Relaxed surfaces of Cu2CdSnTe2Se2 (C2)

Miller indices refer to the conventional cell with roughly a = 13.2 Å, b = 6.0 Å, c = 6.0 Å, beta = 116.4°. A slab's termination, or an adsorbate's site, needn't be the most stable one. Unless it was free, the lattice is the bulk crystal's, which may come from another functional.

A (100) slab (3 Cd, 6 Cu, 6 Se, 3 Sn and 6 Te atoms), relaxed in r2SCAN+rVV10:
24
Lattice="6.0129 0 0 0 6.0232 0 0 0 32.1705" pbc="T T F"
Te 4.367 4.534 8.34
Cu 0.113 0.163 8.437
Se 1.742 1.702 8.551
Cd 5.969 2.976 10.098
Sn 2.993 0.118 10.163
Se 4.492 1.492 11.78
Te 1.502 4.548 11.88
Cu 3.128 2.976 13.103
Cu 5.818 6.018 13.128
Te 1.424 1.538 14.389
Se 4.468 4.498 14.424
Sn 5.947 3.151 16.085
Cd 2.941 5.912 16.085
Se 1.413 4.498 17.747
Te 4.457 1.538 17.782
Cu 0.063 6.018 19.043
Cu 2.754 2.976 19.068
Te 4.38 4.548 20.291
Se 1.389 1.492 20.39
Sn 2.888 0.118 22.007
Cd 5.925 2.976 22.072
Se 4.139 1.702 23.619
Cu 5.769 0.163 23.734
Te 1.514 4.534 23.831

A (100) slab (3 Cd, 6 Cu, 6 Se, 3 Sn and 6 Te atoms), relaxed in r2SCAN+rVV10 with the first 12 atoms held:
24
Lattice="6.0129 0 0 0 6.0232 0 0 0 30.9121" pbc="T T F"
Se 1.539 4.539 11.807
Te 4.59 1.572 11.861
Cu 0.187 0.015 13.121
Cu 2.885 3.027 13.12
Se 1.533 1.527 14.434
Te 4.495 4.584 14.38
Sn 3.006 0.166 16.086
Cd 0 2.944 16.086
Se 4.48 1.527 17.738
Te 1.518 4.584 17.792
Cu 5.825 0.015 19.051
Cu 3.128 3.027 19.052
Te 1.287 1.085 7.993
Se 4.317 4.551 8.46
Cu 2.536 3.088 8.782
Cu 5.362 0.54 9.552
Sn 0.071 3.219 9.954
Cd 2.772 0.109 10.172
Te 1.415 1.582 20.279
Se 4.478 4.534 20.348
Sn 5.95 3.171 22.053
Cd 2.967 5.988 22.069
Se 1.332 4.6 23.559
Te 4.435 1.653 23.73

A (111) slab (3 Cd, 6 Cu, 6 Se, 3 Sn and 6 Te atoms), relaxed in r2SCAN+rVV10 with the first 8 atoms held:
24
Lattice="7.2724 0 0 -0.0629 8.5106 0 0 0 22.4174" pbc="T T F"
Cu 2.433 4.162 10.66
Cd 6.082 6.458 10.701
Cu 2.59 0.126 10.838
Sn 6.21 2.038 10.836
Se 1.444 2.134 11.515
Te 1.493 6.39 11.535
Se 4.831 0.023 11.726
Te 4.756 4.215 11.757
Sn 3.615 6.238 6.704
Cu 7.091 8.302 7.921
Te 6.229 2.116 7.987
Cd 3.46 2.214 8.009
Cu 0.008 4.398 7.969
Se 5.952 6.298 8.033
Se 2.305 4.462 8.268
Te 2.284 8.28 8.256
Cu 4.877 8.467 14.172
Cd 1.414 2.216 14.258
Cu 5.059 4.429 14.32
Sn 1.41 6.36 14.329
Se 3.914 6.429 14.999
Te 4.082 2.185 15.07
Se 0.066 4.338 15.141
Te -0.05 8.507 15.302

A (31-1) slab (3 Cd, 6 Cu, 6 Se, 3 Sn and 6 Te atoms), relaxed in r2SCAN+rVV10 with the first 8 atoms held:
24
Lattice="7.3266 0 0 -0.0456 8.5107 0 0 0 22.3387" pbc="T T F"
Te 6.982 4.139 10.635
Se 7.002 8.458 10.666
Se 3.636 6.312 10.85
Te 3.665 2.057 10.932
Cu 4.756 8.339 11.527
Cd 1.074 6.379 11.568
Sn 1 1.958 11.702
Cu 4.65 4.302 11.704
Te 2.162 8.398 7.155
Se 2.269 4.206 7.327
Se 6.277 2.061 7.387
Te 6.185 6.31 7.391
Cd 3.749 2.096 8.035
Cu 7.301 4.068 8.076
Cu 7.175 0.057 8.233
Sn 3.531 6.242 8.226
Se 4.491 4.341 14.113
Te 4.472 8.227 14.115
Se 1.059 2.053 14.354
Cd 5.745 2.126 14.374
Cu 2.192 4.117 14.413
Te 0.873 6.237 14.437
Cu 2.006 8.447 14.461
Sn 5.621 6.154 15.761

A (11-1) slab (3 Cd, 6 Cu, 6 Se, 3 Sn and 6 Te atoms), relaxed in r2SCAN+rVV10 with the first 8 atoms held:
24
Lattice="7.2724 0 0 -2.3467 6.9406 0 0 0 25.1861" pbc="T T F"
Cd 1.212 1.794 11.445
Te 5.801 0.961 11.516
Se 1.072 4.451 11.516
Sn 3.578 5.13 11.61
Cu -0.074 5.134 13.522
Se 4.957 4.247 13.628
Te 2.538 0.745 13.691
Cu 4.861 1.842 13.741
Sn 1.243 1.496 7.012
Te 0.804 4.355 7.163
Se 5.882 1.124 7.258
Cd 3.151 5.595 7.802
Se 2.445 0.787 9.344
Cu 4.698 1.624 9.265
Te 5.011 4.206 9.414
Cu 0.106 5.315 9.446
Se 5.91 0.895 15.71
Te 1.071 4.45 15.7
Sn 1.109 1.676 15.905
Cd 3.852 5.133 15.947
Cu 4.452 1.895 17.262
Cu -0.419 5.539 17.412
Se 2.452 0.817 17.892
Te 5.01 4.12 18.228
